Relaxed structures from a DFT study of interstitial H near the interface of Si3N4 on the polar faces of Al0.25Ga0.75N

They can include metastable forms and reference structures, such as a clean host or a free molecule. Learned potentials proposed many of the starting structures, and made any amorphous part.

A periodic cell (Al40Ga110H43N292Si100, net moment 1 μB), relaxed in HSE06:
585
Lattice="11.0371 11.4701 0 -11.9201 11.4701 0 -0.3003 -0.2072 23.7841" pbc="T T T"
H -4.186 10.33 0.018
H 7.288 10.328 0.023
N 0.037 6.629 0.532
N -1.72 12.671 0.473
N 9.753 12.668 0.478
N -0.399 18.101 0.531
N -2.308 4.407 0.675
N -2.745 15.877 0.678
N 0.747 3.521 0.837
N 2.123 8.902 0.845
N -0.914 9.684 0.825
N -7.173 11.076 0.773
N 4.304 11.077 0.771
N -4.929 13.453 0.801
N 6.549 13.45 0.8
N -8.091 14.185 0.833
N 3.392 14.185 0.826
N 0.312 14.992 0.833
N -5.831 16.497 0.762
N 5.648 16.497 0.757
N 1.681 20.373 0.843
N -1.359 21.153 0.827
N -3.172 7.374 0.917
N -6.234 8.044 0.91
N 5.243 8.043 0.914
N -3.615 18.844 0.919
N 3.099 5.807 0.961
N -4.006 10.425 1.005
N 7.468 10.422 1.01
N -10.286 11.888 0.959
N 1.196 11.888 0.958
N 2.66 17.279 0.96
Ga -3.176 13.97 1.243
Ga 8.3 13.968 1.244
Ga -1.337 7.86 1.331
Al -2.225 10.973 1.317
Al 9.249 10.969 1.322
Ga -1.78 19.328 1.331
Al 0.403 1.679 1.359
Ga -0.529 4.873 1.392
Ga -3.646 5.575 1.437
Ga 1.787 7.052 1.372
Al 0.84 10.192 1.423
Ga -5.382 11.748 1.422
Ga 6.094 11.746 1.426
Ga -8.559 12.365 1.435
Ga 2.923 12.366 1.435
Al -0.035 13.15 1.356
Ga -6.234 14.663 1.396
Ga 5.246 14.663 1.394
Ga -0.966 16.343 1.391
Ga -4.086 17.044 1.439
Al 4.324 17.741 1.448
Ga 1.347 18.524 1.371
Al 0.395 21.661 1.423
Ga 2.577 4.096 1.456
Al 4.763 6.27 1.452
Ga -4.49 8.635 1.538
Ga 6.987 8.632 1.544
Ga -7.578 9.33 1.493
Ga 3.901 9.331 1.497
Ga 2.14 15.566 1.452
N -2.248 10.944 3.233
N 9.226 10.942 3.237
N 0.355 1.761 3.274
N -2.688 2.52 3.252
N -0.516 4.852 3.305
N -1.374 7.847 3.29
N 0.864 10.081 3.33
N -0.082 13.232 3.271
N -3.126 13.992 3.251
N -0.955 16.322 3.304
N -1.818 19.316 3.291
N 0.418 21.551 3.329
N 2.573 4.06 3.403
N -3.652 5.553 3.362
N -6.65 6.336 3.369
N 4.826 6.334 3.373
N 1.733 7.118 3.369
N -4.528 8.621 3.446
N -7.582 9.328 3.417
N 3.898 9.326 3.421
N -5.392 11.682 3.369
N 6.085 11.68 3.373
N -8.428 12.432 3.381
N 3.054 12.431 3.382
N -6.259 14.798 3.354
N 5.221 14.798 3.353
N 2.135 15.529 3.4
N -4.094 17.022 3.363
N 1.291 18.589 3.366
N 6.948 8.618 3.452
Ga -1.383 1.247 3.942
Ga -2.276 4.291 3.947
Al 3.041 5.835 3.918
Ga -0.929 9.654 3.928
Ga -10.235 11.922 3.914
Ga 1.248 11.923 3.915
Ga -1.82 12.719 3.939
Ga -4.921 13.491 3.924
Ga 6.555 13.489 3.927
Ga -2.716 15.763 3.948
Al 2.6 17.306 3.911
Ga -1.375 21.121 3.93
Ga 0.802 3.526 3.963
Ga -0.032 6.613 3.99
Ga -3.146 7.349 3.97
Al -6.261 8.088 4.006
Al 5.216 8.083 4.015
Al 2.14 8.858 3.997
Ga -4.023 10.443 3.964
Ga 7.452 10.439 3.971
Ga 4.345 11.148 4.037
Ga -7.134 11.151 4.03
Ga -8.018 14.232 3.985
Ga 3.464 14.232 3.987
Ga 0.363 14.997 3.961
Al -5.831 16.532 3.973
Al 5.648 16.533 3.971
Ga -0.475 18.083 3.989
Ga -3.589 18.816 3.976
Al 1.697 20.33 3.993
N 3 5.851 5.846
N 2.556 17.323 5.839
N -1.385 1.235 5.895
N 0.774 3.552 5.918
N -2.226 4.306 5.898
N -5.37 5.054 5.857
N -0.03 6.566 5.94
N -3.139 7.373 5.905
N -6.284 8.146 5.883
N 5.193 8.136 5.893
N -9.314 8.863 5.892
N 2.167 8.859 5.899
N -0.938 9.661 5.879
N -4.052 10.468 5.915
N 7.422 10.462 5.922
N -10.228 11.94 5.887
N 1.257 11.94 5.89
N -1.819 12.707 5.891
N -4.929 13.44 5.896
N 6.545 13.437 5.9
N -8.025 14.232 5.926
N 3.458 14.23 5.929
N 0.336 15.024 5.916
N -2.665 15.779 5.898
N -5.811 16.522 5.859
N -0.473 18.037 5.938
N -3.584 18.837 5.912
N -1.386 21.128 5.881
N -7.109 11.144 5.979
N 4.37 11.137 5.988
Ga -2.72 2.506 6.515
Ga 2.569 4.061 6.519
Al -0.496 4.809 6.521
Ga -3.599 5.571 6.486
Ga -6.708 6.339 6.499
Ga 4.775 6.328 6.516
Al 1.724 7.101 6.491
Ga -1.361 7.884 6.528
Ga -4.499 8.658 6.494
Ga 6.976 8.65 6.506
Al -7.585 9.38 6.512
Al 3.897 9.371 6.525
Ga -10.648 10.155 6.543
Ga 0.836 10.155 6.546
Ga -2.263 10.927 6.538
Ga 9.21 10.923 6.543
Al -5.37 11.696 6.523
Al 6.107 11.692 6.533
Ga -3.155 13.978 6.509
Ga -6.251 14.738 6.529
Ga 5.23 14.74 6.534
Ga 2.131 15.532 6.516
Al -0.934 16.281 6.52
Ga -4.044 17.036 6.498
Al 1.28 18.575 6.484
Ga -1.808 19.35 6.532
Ga 0.383 1.746 6.553
Ga -8.469 12.446 6.556
Ga 3.015 12.445 6.564
Ga -0.052 13.217 6.553
N -0.49 4.8 8.418
N -3.64 5.576 8.418
N 1.728 7.105 8.382
N -4.528 8.647 8.437
N 6.946 8.633 8.449
N 3.926 9.336 8.415
N -7.56 9.356 8.4
N -5.38 11.704 8.426
N 6.098 11.698 8.437
N -0.923 16.271 8.416
N -4.089 17.032 8.434
N 1.283 18.583 8.373
N 0.411 1.712 8.523
N -2.73 2.51 8.46
N 2.609 4.02 8.48
N 4.828 6.324 8.476
N -6.659 6.351 8.453
N -1.365 7.925 8.469
N -10.636 10.203 8.514
N 0.853 10.2 8.519
N -2.259 10.927 8.489
N 9.211 10.922 8.493
N -8.502 12.488 8.517
N 2.989 12.486 8.528
N -0.018 13.183 8.523
N -3.158 13.984 8.451
N -6.288 14.765 8.487
N 5.196 14.778 8.497
N 2.175 15.492 8.476
N -1.816 19.388 8.473
Ga -2.283 4.319 9.023
Al -5.371 5.079 9.016
Ga -0.037 6.612 9.024
Ga -3.159 7.383 9.002
Al -6.256 8.125 9.01
Al 5.226 8.097 9.035
Ga -2.715 15.791 9.027
Ga -0.478 18.085 9.024
Ga -3.606 18.839 9.022
Ga -1.396 1.243 9.108
Ga 0.841 3.525 9.126
Ga 3.023 5.824 9.092
Ga -9.324 8.875 9.102
Ga 2.16 8.866 9.114
Ga -4.046 10.43 9.074
Ga 7.427 10.415 9.086
Ga 4.316 11.141 9.063
Ga -7.167 11.158 9.051
Ga -1.826 12.718 9.103
Ga -4.935 13.484 9.086
Ga 6.532 13.475 9.108
Al -8.024 14.242 9.098
Al 3.461 14.246 9.104
Ga 0.408 14.998 9.126
Al -5.811 16.513 9.05
Ga 2.579 17.303 9.075
Ga -0.912 9.706 9.189
Al -10.206 11.936 9.158
Al 1.281 11.934 9.162
Ga -1.361 21.171 9.187
N -5.351 5.105 10.889
N -0.02 6.648 10.949
N -3.126 7.417 10.913
N 5.218 8.088 10.925
N -6.267 8.157 10.896
N -5.786 16.477 10.943
N -0.454 18.124 10.948
N -3.575 18.857 10.931
N -2.295 4.32 10.951
N 2.965 5.849 11.04
N -4.039 10.441 11.035
N 7.432 10.413 11.042
N -7.21 11.091 10.989
N 4.268 11.052 10.999
N -1.841 12.777 11.046
N -8.019 14.253 10.998
N 3.476 14.261 11.011
N -2.713 15.792 10.951
N 2.523 17.334 11.017
N -1.421 1.302 11.05
N 0.813 3.505 11.123
N -9.297 8.832 11.072
N 2.185 8.811 11.083
N -10.24 11.935 11.078
N 1.252 11.931 11.083
N -4.875 13.47 11.058
N 6.57 13.46 11.097
N 0.391 14.978 11.123
N -0.911 9.768 11.212
N -1.363 21.227 11.204
Ga -0.517 4.871 11.521
Ga -3.608 5.659 11.541
Ga -6.707 6.359 11.52
Ga -4.488 8.632 11.547
Ga -0.939 16.345 11.524
Al 0.345 1.716 11.639
Al -2.706 2.581 11.585
Ga 4.786 6.272 11.562
Ga -1.373 7.916 11.604
Ga 6.985 8.6 11.582
Al -7.556 9.326 11.59
Al 3.937 9.267 11.621
Ga 6.016 11.618 11.627
Ga -5.449 11.662 11.585
Al -0.078 13.189 11.641
Al -3.124 14.058 11.572
Ga -6.251 14.709 11.625
Ga 5.243 14.81 11.574
Ga -4.052 17.091 11.582
Ga -1.82 19.374 11.609
Al 1.668 7.077 11.679
Ga 9.132 11.024 11.748
Ga 3.044 12.446 11.682
Ga -8.454 12.459 11.696
Al 1.233 18.564 11.67
Ga 2.597 4.066 11.781
Ga -2.338 11.042 11.75
Ga 2.171 15.553 11.776
Ga -10.545 10.134 11.86
Ga 0.955 10.125 11.87
H 0.234 1.503 13.216
H -0.188 12.974 13.219
H 3.344 12.532 13.281
H -8.238 12.586 13.279
N -2.554 2.926 13.394
N -0.707 5.191 13.448
N -6.625 6.361 13.427
N -4.488 8.34 13.443
N 5.653 11.128 13.434
N -5.812 11.509 13.42
N -2.955 14.408 13.379
N -3.432 5.768 13.48
N 5.019 6.069 13.457
N -1.505 7.801 13.493
N 6.983 8.253 13.471
N 5.343 15.329 13.506
N -1.097 16.667 13.455
N -3.826 17.22 13.495
N 0.959 18.654 13.542
N -1.926 19.275 13.503
H -4.858 4.459 13.6
N 1.375 7.141 13.552
N 4.048 8.629 13.565
N -7.439 8.867 13.561
N 2.929 4.268 13.662
N -6.357 14.6 13.738
N 2.508 15.803 13.658
N 1.584 9.812 13.822
N -9.951 9.855 13.812
N 8.598 11.416 13.787
N -2.891 11.475 13.807
H -0.049 4.521 13.874
Si -2.346 4.554 13.921
H 4.281 9.565 13.934
H -7.296 9.818 13.929
Si -2.742 16.025 13.927
H -0.43 16.002 13.874
Si -3.104 7.423 14.004
Si -6.025 7.8 14.03
H -5.391 14.869 13.953
Si -3.518 18.857 14.016
Si -0.232 6.828 14.115
Si 5.489 7.577 14.056
H 5.504 14.486 14.057
Si -0.642 18.312 14.117
Si -7.39 16.102 14.221
Si 4.049 16.373 14.175
H 0.416 2.637 14.298
Si 2.382 8.318 14.322
H 9.361 10.955 14.336
H 0.033 14.097 14.306
Si 1.936 19.863 14.305
H -2.156 10.975 14.355
Si 6.996 11.033 14.481
Si -4.515 11.198 14.486
Si 5.029 12.401 14.473
Si -6.298 12.828 14.459
Si 8.341 13.139 14.543
Si -3.065 13.196 14.568
N 0.519 3.376 15.004
N 0.143 14.838 15.008
Si 2.144 3.887 15.123
Si -10.617 10.613 15.115
Si 0.913 10.578 15.124
N 6.759 12.718 15.057
Si 1.768 15.35 15.123
N -4.646 12.865 15.152
N -10.43 12.28 15.395
N 1.09 12.25 15.391
N -0.792 10.623 15.542
N -1.277 22.117 15.546
N -2.306 4.325 15.59
N -2.688 15.771 15.591
N -5.804 7.7 15.739
N -3.029 7.853 15.714
N -8.577 14.2 15.706
N 2.966 14.152 15.666
N -3.452 19.278 15.728
N -1.435 1.822 15.761
N 5.688 7.601 15.77
N -4.887 10.195 15.792
N -7.265 11.946 15.762
N -1.802 13.294 15.764
N -0.404 6.776 15.866
N 6.616 10.113 15.851
N 4.144 11.718 15.856
N 4.225 16.333 15.912
N -0.816 18.247 15.871
Si -0.907 3.443 16.014
N 2.812 8.023 16.015
N -8.679 8.062 15.996
Si -1.275 14.912 16.021
N -7.246 16.288 15.953
Si -0.141 0.807 16.146
Si -0.531 12.254 16.137
Si -8.917 12.641 16.142
H -2.441 5.124 16.194
Si 2.582 12.607 16.171
H -2.856 16.555 16.204
N 1.918 5.23 16.256
Si 7.039 8.52 16.326
Si -4.448 8.604 16.297
N 1.508 16.699 16.262
Si -1.683 7.578 16.748
Si -7.118 7.943 16.743
N -10.214 10.024 16.749
Si 4.37 7.868 16.766
N 1.301 10 16.766
Si 5.27 10.753 16.849
Si -6.215 10.875 16.777
Si -7.41 14.796 16.843
Si 4.11 14.803 16.778
Si -2.104 19.03 16.757
H 5.93 13.425 16.852
H -5.514 13.529 16.938
Si 0.464 5.729 17.006
Si 0.054 17.203 17.008
Si 3.406 5.363 17.065
Si 2.999 16.86 17.061
Si -0.351 10.18 17.162
Si -0.826 21.666 17.16
Si -8.981 9.171 17.441
N -7.249 9.589 17.379
N -0.445 4.194 17.459
Si 2.516 9.119 17.466
N 4.265 9.47 17.467
N 5.24 13.779 17.52
N -0.844 15.669 17.469
N -6.249 13.822 17.585
H -4.678 6.055 17.694
H -5.108 17.504 17.71
N -1.18 8.903 17.795
N -9.331 12.799 17.795
N 2.127 12.83 17.796
N -1.624 20.37 17.797
N -0.17 0.31 17.87
N -2.087 6.428 17.941
N -0.58 11.767 17.865
N 3.61 18.178 17.946
N 4.029 6.657 17.968
N 7.09 8.718 18.038
N -4.402 8.773 18.01
N 6.397 11.55 18.048
N -5.083 11.593 18.038
N 3.09 15.453 18.029
N -2.513 17.881 17.953
N 3.471 3.978 18.064
H -9.899 12.065 18.187
H 1.535 12.116 18.192
N 0.594 6.725 18.439
N 0.161 18.204 18.442
H -3.169 13.6 18.512
H 8.279 13.6 18.55
Si -3.557 5.991 18.647
Si 7.369 10.324 18.746
Si -4.116 10.364 18.736
Si -3.985 17.449 18.662
Si -9.261 14.174 18.804
Si 2.246 14.204 18.788
Si -1.432 3.876 18.905
Si -1.857 15.349 18.904
N -1.85 2.196 18.997
Si -6.026 12.745 19.016
Si 5.454 12.738 18.989
N -2.266 13.667 18.972
N -3.133 4.427 19.191
Si -0.921 6.501 19.227
N -9.375 8.842 19.181
N 2.093 8.82 19.2
N -3.565 15.882 19.203
Si -1.348 17.969 19.236
Si -1.553 12.145 19.276
Si 9.905 12.143 19.291
N -2.505 10.667 19.356
N 8.971 10.651 19.37
Si -1.376 9.289 19.493
Si -1.814 20.751 19.497
Si -4.98 8.126 19.57
Si 6.493 8.09 19.597
Si 4.259 6.254 19.684
Si 3.833 17.752 19.669
N 1.286 3.011 19.828
Si 1.59 7.243 19.794
N -6.946 11.399 19.817
N 4.532 11.394 19.806
N 0.875 14.501 19.823
Si 1.162 18.729 19.781
N -0.558 4.964 19.929
N -0.987 16.434 19.935
N -8.114 13.753 19.988
N 3.378 13.754 19.971
N -6.504 16.359 20.031
N 4.978 16.375 20.023
N 2.547 5.836 20.135
N -3.987 6.858 20.099
N -6.587 7.926 20.12
N 4.885 7.893 20.142
N 2.125 17.324 20.115
N -4.422 18.301 20.122
N -1.587 7.764 20.171
N 6.63 9.725 20.183
N -4.842 9.753 20.174
N -5.528 13.943 20.23
N 5.95 13.953 20.194
N -2.025 19.229 20.177
Si -4.378 4.049 20.286
Si -4.819 15.513 20.298
N -0.034 9.882 20.447
Si -9.763 10.054 20.427
Si 1.712 10.051 20.429
N -9.789 11.779 20.367
N 1.694 11.779 20.36
N -0.47 21.347 20.446
Si 1.113 4.641 20.469
Si 0.688 16.123 20.467
Si 3.328 12.193 20.649
Si -7.031 14.824 20.617
Si 4.452 14.833 20.602
Si -6.697 9.739 20.655
Si 4.777 9.725 20.655
Si -8.156 12.192 20.661
Si 1.118 1.586 20.914
Si 0.691 13.066 20.901
N -0.498 0.919 21.009
H -0.389 10.699 20.958
N -0.929 12.404 20.996
H -0.83 22.157 20.963
Si -2.792 7.365 21.32
Si -3.227 18.827 21.329
H -0.287 19.682 21.346
N 0.687 7.349 21.403
H 0.144 8.21 21.352
N 0.258 18.822 21.395
N -8.34 9.883 21.522
N 3.136 9.88 21.522
Si -4.217 10.085 21.771
Si 7.257 10.073 21.776
N -4.136 4.31 22.026
N -3.543 11.738 22.023
N 7.927 11.729 22.029
N -4.574 15.782 22.036
N 0.76 4.816 22.182
N -1.942 6.019 22.213
N -3.283 8.733 22.176
N 8.197 8.725 22.184
N 0.337 16.292 22.181
N -2.371 17.487 22.216
N -5.949 10.144 22.258
N 5.525 10.137 22.259
H -4.348 12.289 22.335
H 7.121 12.276 22.349
N -7.86 12.403 22.337
N 3.626 12.405 22.327
N -7.415 15.105 22.272
N 4.067 15.106 22.259
Si -1.675 1.242 22.384
N 1.66 2.288 22.399
N -1.378 3.022 22.385
H -6.015 6.133 22.385
H 5.463 6.13 22.388
Si -2.106 12.72 22.377
N 1.226 13.761 22.392
N -1.811 14.498 22.383
Si -0.176 6.228 22.494
Si -0.606 17.701 22.492
Si -2.527 4.395 22.685
Si -2.963 15.866 22.689
Si -7.428 10.823 22.808
Si 4.049 10.823 22.805
Si -6.159 16.212 22.791
Si 5.319 16.213 22.785
Si 0.36 3.339 22.898
Si -8.505 13.877 22.897
Si 2.98 13.877 22.89
Si -0.072 14.813 22.893
H 1.894 8.684 23.61
H -1.26 9.46 23.588
H 1.449 20.156 23.607
H -1.707 20.929 23.589
H -3.524 7.333 23.691
H -6.505 7.891 23.675
H 4.973 7.89 23.679
H -3.97 18.807 23.694
